Relaxed surfaces of Ti2B2C (P63/mmc)

Miller indices refer to the conventional cell with roughly a = 3.0 Å, c = 11.4 Å. A slab's termination, or an adsorbate's site, needn't be the most stable one. Unless it was free, the lattice is the bulk crystal's, which may come from another functional.

A (10-13) slab (40 B, 20 C and 40 Ti atoms), relaxed in PBEsol:
100
Lattice="6.0601 0 0 1.515 13.7906 0 0 0 25.4727" pbc="T T F"
C 1.515 13.637 7.467
B 3.033 9.951 7.973
B 6.056 9.951 7.974
Ti 4.543 11.651 8.11
Ti 1.515 11.764 8.084
B 1.516 2.933 8.372
B 4.544 2.93 8.373
C 1.515 6.151 8.358
C 4.545 6.153 8.359
Ti 3.03 4.686 8.522
Ti 6.06 4.692 8.529
Ti 3.026 7.583 8.505
Ti 6.064 7.583 8.501
B 1.514 9.44 8.537
B 4.545 9.443 8.551
Ti 1.415 0.485 8.706
Ti 4.644 0.485 8.706
B 3.03 2.306 8.801
B 6.06 2.388 8.887
C 3.045 12.258 9.433
C 6.043 12.258 9.433
B 1.515 8.456 10.052
B 4.545 8.451 10.059
B 3.03 1.322 10.336
Ti 3.036 10.304 10.298
Ti 6.053 10.303 10.299
B 6.06 1.32 10.353
Ti 1.517 3.175 10.638
Ti 4.542 3.175 10.638
C 3.03 4.637 10.594
C 6.061 4.649 10.607
Ti 1.517 6.122 10.588
Ti 4.543 6.123 10.589
B 3.029 7.958 10.78
B 6.061 7.958 10.779
Ti 4.546 12.766 10.841
Ti 1.514 12.758 10.874
B 1.518 0.818 11.064
B 4.541 0.818 11.064
C 1.515 10.789 11.658
C 4.545 10.802 11.657
B 3.03 6.968 12.237
B 6.06 6.97 12.239
Ti 1.515 8.821 12.437
Ti 4.545 8.817 12.442
B 3.03 13.617 12.518
B 6.06 13.616 12.518
C 1.515 3.15 12.736
C 4.545 3.15 12.736
Ti 3.03 4.629 12.717
Ti 6.061 4.63 12.719
Ti 3.03 1.671 12.754
Ti 6.061 1.671 12.755
B 1.515 6.474 12.955
B 4.545 6.475 12.955
Ti 3.03 11.271 13.036
Ti 6.06 11.274 13.031
B 1.515 13.124 13.235
B 4.545 13.121 13.233
C 3.03 9.303 13.815
C 6.06 9.289 13.815
B 1.512 5.483 14.409
B 4.549 5.483 14.408
Ti 3.032 7.334 14.599
Ti 6.06 7.326 14.632
B 1.516 12.133 14.692
B 4.544 12.133 14.693
Ti 1.513 3.126 14.835
Ti 4.548 3.126 14.834
Ti 1.513 0.179 14.885
Ti 4.547 0.177 14.884
C 3.03 1.652 14.866
C 6.061 1.663 14.878
B 3.03 4.98 15.12
B 6.06 4.978 15.137
Ti 1.509 9.787 15.175
Ti 4.553 9.788 15.174
B 3.03 11.636 15.42
B 6.06 11.641 15.414
C 1.5 7.834 16.039
C 4.562 7.834 16.04
B 3.03 3.913 16.586
B 6.061 3.995 16.672
Ti 1.615 5.816 16.766
Ti 4.446 5.815 16.767
Ti 3.03 1.609 16.944
B 6.06 10.648 16.921
B 3.031 10.651 16.936
Ti 6.06 1.615 16.95
Ti 1.52 12.508 16.968
Ti 4.542 12.508 16.972
C 1.515 0.149 17.115
C 4.545 0.148 17.113
B 1.514 3.368 17.101
B 4.546 3.37 17.1
Ti 3.031 8.327 17.389
Ti 6.062 8.441 17.362
B 1.512 10.141 17.5
B 4.549 10.14 17.499
C 3.031 6.455 18.006

A (10-13) slab (20 B, 10 C and 20 Ti atoms), relaxed in PBEsol with the first 18 atoms held:
50
Lattice="3.0301 0 0 1.515 13.7906 0 0 0 24.9341" pbc="T T F"
B 3.03 11.621 10.582
C 1.515 7.799 11.12
B 3.03 3.977 11.659
Ti 1.515 5.829 11.882
B 3.03 10.622 12.018
C 1.515 0.154 12.198
Ti 3.03 1.625 12.155
Ti 1.515 12.475 12.241
B 1.515 3.477 12.377
Ti 3.03 8.27 12.514
B 1.515 10.123 12.736
C 3.03 6.301 13.275
B 1.515 2.479 13.814
Ti 3.03 4.331 14.036
B 1.515 9.124 14.173
Ti 1.515 0.127 14.309
Ti 3.03 10.977 14.395
C 1.515 12.447 14.352
B 3.03 6.961 7.425
Ti 1.515 8.669 7.58
C 1.515 3.151 7.79
B 3.03 13.685 7.838
Ti 3.03 4.583 7.941
Ti 3.03 1.686 7.973
B 1.515 6.451 8
Ti 3.03 11.344 8.293
B 1.515 13.094 8.286
C 3.03 9.297 8.867
B 1.515 5.459 9.497
Ti 3.03 7.325 9.752
B 1.515 12.112 9.85
C 3.03 1.638 10.038
Ti 1.515 3.131 10.019
Ti 1.515 0.184 10.097
B 3.03 4.965 10.214
Ti 1.515 9.784 10.327
B 3.03 1.968 14.549
Ti 1.515 6.782 14.644
B 3.03 8.64 14.9
C 1.515 4.837 15.435
B 3.03 0.916 16.045
Ti 1.515 2.854 16.321
B 3.03 7.67 16.429
Ti 1.515 12.4 16.44
Ti 1.515 9.502 16.455
B 1.515 0.359 16.555
C 3.03 10.943 16.6
Ti 3.03 5.341 16.825
B 1.515 7.156 16.961
C 3.03 3.501 17.416

A (10-10) slab (16 B, 8 C and 16 Ti atoms), relaxed in PBEsol:
40
Lattice="3.0301 0 0 0 11.3229 0 0 0 27.8206" pbc="T T F"
B 0 8.492 7.697
B 1.515 8.492 8.206
Ti 0 6.847 9.241
Ti 0 10.137 9.241
C 1.515 0.08 9.931
C 1.515 5.582 9.931
B 1.515 8.492 10.001
Ti 0 1.156 10.862
Ti 0 4.505 10.862
B 0 8.492 10.882
B 1.515 2.831 11.706
Ti 1.515 6.858 11.76
Ti 1.515 10.126 11.76
B 0 2.831 12.549
C 0 0.01 12.594
C 0 5.651 12.594
B 0 8.492 12.627
Ti 1.515 1.192 13.459
Ti 1.515 4.469 13.459
B 1.515 8.492 13.496
B 0 2.831 14.325
Ti 0 6.853 14.362
Ti 0 10.131 14.362
B 1.515 2.831 15.193
C 1.515 5.672 15.227
C 1.515 11.313 15.227
B 1.515 8.492 15.272
Ti 0 1.197 16.061
Ti 0 4.465 16.061
B 0 8.492 16.115
B 1.515 2.831 16.939
Ti 1.515 6.818 16.958
Ti 1.515 10.167 16.958
B 0 2.831 17.82
C 0 5.741 17.89
C 0 11.243 17.89
Ti 1.515 1.186 18.579
Ti 1.515 4.476 18.579
B 0 2.831 19.615
B 1.515 2.831 20.124

A (10-12) slab (20 B, 10 C and 20 Ti atoms), relaxed in PBEsol:
50
Lattice="3.0301 0 0 0 12.4801 0 0 0 26.805" pbc="T T F"
Ti 0 8.247 7.444
B 1.515 6.548 7.538
B 0 6.154 8.203
Ti 1.515 4.329 8.479
C 1.515 9.109 8.52
C 0 2.902 8.572
Ti 1.515 1.494 8.995
B 0 12.229 9.144
B 1.515 11.734 9.709
Ti 1.515 7.316 9.778
Ti 0 9.875 9.834
B 0 5.462 9.858
B 1.515 5.108 10.655
Ti 0 3.266 10.78
C 1.515 1.817 11.046
C 0 8.078 11.008
Ti 0 0.389 11.336
B 1.515 10.99 11.355
Ti 0 6.255 12.131
B 0 10.627 12.151
B 1.515 4.388 12.257
Ti 1.515 8.776 12.277
B 0 4.021 13.044
Ti 1.515 2.179 13.14
C 0 0.722 13.403
C 1.515 6.962 13.403
Ti 1.515 11.746 13.665
B 0 9.904 13.761
Ti 1.515 5.148 14.528
B 1.515 9.537 14.548
B 0 3.298 14.654
Ti 0 7.67 14.674
Ti 0 1.056 15.469
B 1.515 2.935 15.45
C 0 5.847 15.797
C 1.515 12.108 15.759
Ti 0 10.659 16.025
B 1.515 8.817 16.15
B 0 8.463 16.947
Ti 0 4.05 16.971
Ti 1.515 6.608 17.027
B 1.515 2.191 17.096
B 0 1.696 17.661
Ti 1.515 12.431 17.811
C 0 11.023 18.233
C 1.515 4.816 18.285
Ti 1.515 9.596 18.326
B 0 7.771 18.602
B 1.515 7.377 19.267
Ti 0 5.678 19.361

A (10-14) slab (24 B, 12 C and 24 Ti atoms), relaxed in PBEsol:
60
Lattice="3.0301 0 0 0 15.4397 0 0 0 25.6051" pbc="T T F"
B 0 0.932 7.483
Ti 0 13.887 7.673
B 1.515 0.262 7.86
Ti 1.515 2.684 7.862
C 0 4.173 7.892
C 0 11.938 8.008
B 1.515 8.059 8.062
Ti 1.515 5.581 8.237
Ti 0 9.818 8.44
B 0 7.449 8.53
B 1.515 14.532 9.275
Ti 1.515 12.139 9.408
Ti 0 0.896 9.76
C 1.515 2.355 9.903
B 0 6.232 9.892
C 1.515 10.065 9.856
B 0 13.955 9.935
Ti 0 3.837 10.088
Ti 1.515 8.025 10.415
B 1.515 5.631 10.539
B 0 12.749 11.204
Ti 0 10.363 11.355
Ti 1.515 14.561 11.684
C 0 0.586 11.837
B 1.515 4.442 11.843
C 0 8.308 11.845
B 1.515 12.152 11.837
Ti 1.515 2.053 12.009
Ti 0 6.248 12.321
B 0 3.854 12.481
B 1.515 10.97 13.124
Ti 1.515 8.576 13.284
Ti 0 12.771 13.596
B 0 2.672 13.768
C 1.515 6.515 13.761
B 0 10.381 13.763
C 1.515 14.238 13.769
Ti 0 0.262 13.921
Ti 1.515 4.461 14.25
B 1.515 2.074 14.401
B 0 9.193 15.066
Ti 0 6.798 15.19
Ti 1.515 10.987 15.517
B 1.515 0.869 15.67
C 0 4.759 15.749
B 1.515 8.591 15.714
C 0 12.468 15.702
Ti 1.515 13.927 15.845
Ti 0 2.685 16.197
B 0 0.291 16.33
B 1.515 7.375 17.075
Ti 1.515 5.006 17.165
Ti 0 9.243 17.368
B 0 6.764 17.543
C 1.515 2.885 17.597
C 1.515 10.65 17.713
Ti 0 12.14 17.743
B 0 14.562 17.745
Ti 1.515 0.937 17.932
B 1.515 13.891 18.122

A (10-11) slab (20 B, 10 C and 20 Ti atoms), relaxed in PBEsol with the first 25 atoms held:
50
Lattice="3.0301 0 0 1.515 11.623 0 0 0 29.24" pbc="T T F"
B 1.515 0.98 11.665
Ti 3.03 5.087 11.719
Ti 1.515 10.8 12.145
C 1.515 3.738 12.304
Ti 3.03 8.299 12.463
Ti 3.03 2.388 12.889
B 1.515 6.496 12.943
B 1.515 0.585 13.369
C 1.515 9.253 13.582
B 3.03 6.298 13.795
B 3.03 0.388 14.221
Ti 1.515 4.495 14.275
Ti 3.03 10.208 14.701
C 3.03 3.145 14.86
Ti 1.515 7.706 15.019
Ti 1.515 1.796 15.445
B 3.03 5.903 15.499
B 1.515 11.616 15.925
C 3.03 8.661 16.138
B 1.515 5.706 16.351
Ti 3.03 3.903 16.831
B 3.03 11.418 16.777
Ti 1.515 9.615 17.257
C 1.515 2.553 17.416
Ti 3.03 7.114 17.575
Ti 3.03 9.356 7.525
B 1.515 7.702 7.918
C 1.515 10.458 8.438
B 3.03 7.433 8.647
Ti 1.515 5.684 9.263
Ti 3.03 11.348 9.604
C 3.03 4.272 9.659
Ti 1.515 8.861 9.963
Ti 1.515 3.007 10.349
B 3.03 7.059 10.392
B 3.03 1.169 10.822
C 3.03 9.854 11.04
B 1.515 6.871 11.24
Ti 3.03 1.204 17.986
B 1.515 5.338 18.131
B 3.03 11.033 18.479
B 3.03 4.983 18.812
C 1.515 8.017 18.754
Ti 1.515 3.334 19.347
B 1.515 10.839 19.337
Ti 3.03 9.046 19.694
C 3.03 2.044 20.058
Ti 1.515 0.685 20.437
B 1.515 10.446 21.085
B 3.03 10.343 21.575

A (11-28) slab (40 B, 20 C and 40 Ti atoms), relaxed in PBEsol:
100
Lattice="5.2482 0 0 0 16.5864 0 0 0 24.3485" pbc="T T F"
Ti 1.863 0.843 7.49
C 2.53 7.277 7.53
Ti 3.385 9.136 7.49
C 2.719 15.57 7.53
B 0.972 3.051 7.637
B 2.605 3.051 7.596
B 2.643 11.344 7.596
B 4.277 11.344 7.637
Ti 1.777 5.291 7.737
Ti 3.471 13.584 7.737
B 0.021 1.874 8.413
B 5.227 10.168 8.413
B 3.529 1.93 8.486
C 0.048 6.034 8.483
Ti 0.892 7.963 8.487
B 1.72 10.223 8.486
C 5.2 14.327 8.483
Ti 4.357 16.257 8.487
Ti 4.419 4.15 8.696
Ti 0.829 12.443 8.696
Ti 3.532 6.883 9.363
Ti 1.716 15.177 9.363
B 0.888 0.812 9.574
B 2.639 0.832 9.607
C 2.655 4.972 9.562
B 2.61 9.125 9.607
B 4.36 9.105 9.574
C 2.593 13.266 9.562
Ti 1.758 3.046 9.802
Ti 3.49 11.339 9.802
Ti 0.898 5.781 10.472
Ti 4.35 14.075 10.472
C 0.005 3.852 10.597
B 1.746 8.006 10.62
B 5.243 8.004 10.624
C 5.243 12.145 10.597
B 0.005 16.297 10.624
B 3.503 16.299 10.62
Ti 4.382 1.952 10.772
Ti 0.867 10.245 10.772
Ti 3.508 4.669 11.486
Ti 1.74 12.963 11.486
C 2.632 2.76 11.668
B 2.629 6.909 11.658
B 4.375 6.903 11.659
C 2.616 11.053 11.668
B 0.873 15.196 11.659
B 2.62 15.202 11.658
Ti 1.751 0.841 11.832
Ti 3.497 9.134 11.832
Ti 0.873 3.567 12.517
Ti 4.375 11.861 12.517
C 5.241 1.648 12.681
B 0.004 5.793 12.69
B 1.751 5.799 12.69
C 0.008 9.941 12.681
B 3.497 14.092 12.69
B 5.244 14.086 12.69
Ti 0.884 8.032 12.863
Ti 4.365 16.326 12.863
Ti 3.491 2.457 13.577
Ti 1.757 10.75 13.577
B 2.619 4.698 13.725
B 4.37 4.696 13.728
B 0.879 12.989 13.728
B 2.629 12.991 13.725
C 2.619 0.557 13.752
C 2.629 8.85 13.752
Ti 3.522 6.92 13.877
Ti 1.726 15.214 13.877
Ti 0.866 1.362 14.547
Ti 4.382 9.655 14.547
B 5.234 3.576 14.741
B 0.015 11.869 14.741
B 1.736 3.596 14.775
C 0.031 7.729 14.787
B 3.512 11.889 14.775
C 5.217 16.022 14.787
Ti 0.908 5.818 14.986
Ti 4.34 14.112 14.986
Ti 3.453 0.259 15.653
Ti 1.795 8.552 15.653
B 2.603 2.534 15.935
B 4.344 2.479 15.863
Ti 3.516 4.738 15.862
C 2.673 6.668 15.866
B 0.904 10.772 15.863
B 2.645 10.827 15.935
Ti 1.733 13.032 15.862
C 2.576 14.961 15.866
Ti 4.401 7.411 16.612
Ti 0.847 15.704 16.612
B 1.653 1.358 16.711
B 3.596 9.651 16.711
B 0.019 1.357 16.752
C 5.154 5.424 16.818
B 5.229 9.651 16.752
C 0.095 13.718 16.818
Ti 0.761 3.566 16.859
Ti 4.487 11.859 16.859

A (20-23) slab (36 B, 18 C and 36 Ti atoms), relaxed in PBEsol with the first 33 atoms held:
90
Lattice="3.0301 0 0 1.515 23.9751 0 0 0 27.0435" pbc="T T F"
B 1.515 17.855 11.353
C 1.515 2.763 11.663
B 3.03 11.646 11.973
Ti 3.03 1.358 12.101
B 3.03 17.568 12.179
Ti 3.03 7.28 12.307
Ti 1.515 9.802 12.258
C 1.515 20.529 12.282
B 3.03 23.49 12.386
Ti 1.515 15.724 12.464
B 1.515 5.436 12.592
C 3.03 14.319 12.902
B 1.515 23.202 13.212
Ti 1.515 12.915 13.34
B 3.03 5.149 13.418
C 1.515 8.11 13.522
Ti 1.515 18.837 13.547
Ti 3.03 21.358 13.497
B 3.03 11.071 13.625
Ti 1.515 3.305 13.704
B 3.03 16.993 13.832
C 3.03 1.901 14.141
B 1.515 10.784 14.451
Ti 1.515 0.497 14.579
Ti 3.03 8.94 14.736
B 1.515 16.706 14.658
Ti 1.515 6.419 14.786
C 3.03 19.667 14.761
Ti 3.03 14.862 14.943
B 1.515 22.628 14.864
B 3.03 4.575 15.071
C 1.515 13.458 15.381
B 3.03 22.341 15.691
Ti 3.03 8.778 7.467
B 1.515 7.102 7.713
B 3.03 6.773 8.415
C 1.515 9.718 8.482
Ti 1.515 20.422 8.712
Ti 1.515 4.983 8.855
B 3.03 12.665 8.905
B 3.03 18.738 8.949
C 3.03 3.573 9.091
B 1.515 12.506 9.387
B 1.515 18.398 9.643
Ti 1.515 2.213 9.662
Ti 3.03 10.564 9.733
C 3.03 21.362 9.716
Ti 1.515 8.071 9.881
B 3.03 0.495 10.009
B 3.03 6.25 10.12
Ti 3.03 16.611 10.089
C 1.515 15.216 10.354
B 1.515 0.07 10.647
Ti 3.03 13.84 10.849
B 1.515 5.98 10.943
Ti 1.515 22.223 10.968
C 3.03 8.957 11.052
B 1.515 11.921 11.114
Ti 3.03 19.68 11.116
Ti 3.03 4.163 11.249
Ti 3.03 12.047 15.799
B 1.515 4.304 15.918
C 3.03 7.23 15.999
Ti 1.515 20.514 15.969
B 1.515 10.225 16.102
Ti 3.03 17.967 16.07
Ti 3.03 2.452 16.158
B 1.515 16.138 16.395
C 1.515 1.065 16.611
B 3.03 9.947 16.925
B 3.03 15.712 17.036
Ti 1.515 23.613 17.032
Ti 1.515 8.103 17.163
Ti 3.03 5.563 17.328
C 1.515 18.787 17.333
B 3.03 21.783 17.346
Ti 1.515 13.995 17.386
B 1.515 3.743 17.638
C 3.03 12.626 17.952
Ti 1.515 11.211 18.191
B 1.515 21.504 18.176
B 3.03 3.313 18.266
Ti 3.03 19.729 18.313
Ti 1.515 1.613 18.605
C 1.515 6.436 18.573
B 3.03 9.412 18.63
C 3.03 0.227 19.189
B 1.515 9.078 19.33
Ti 3.03 22.84 19.366
Ti 3.03 7.392 19.569
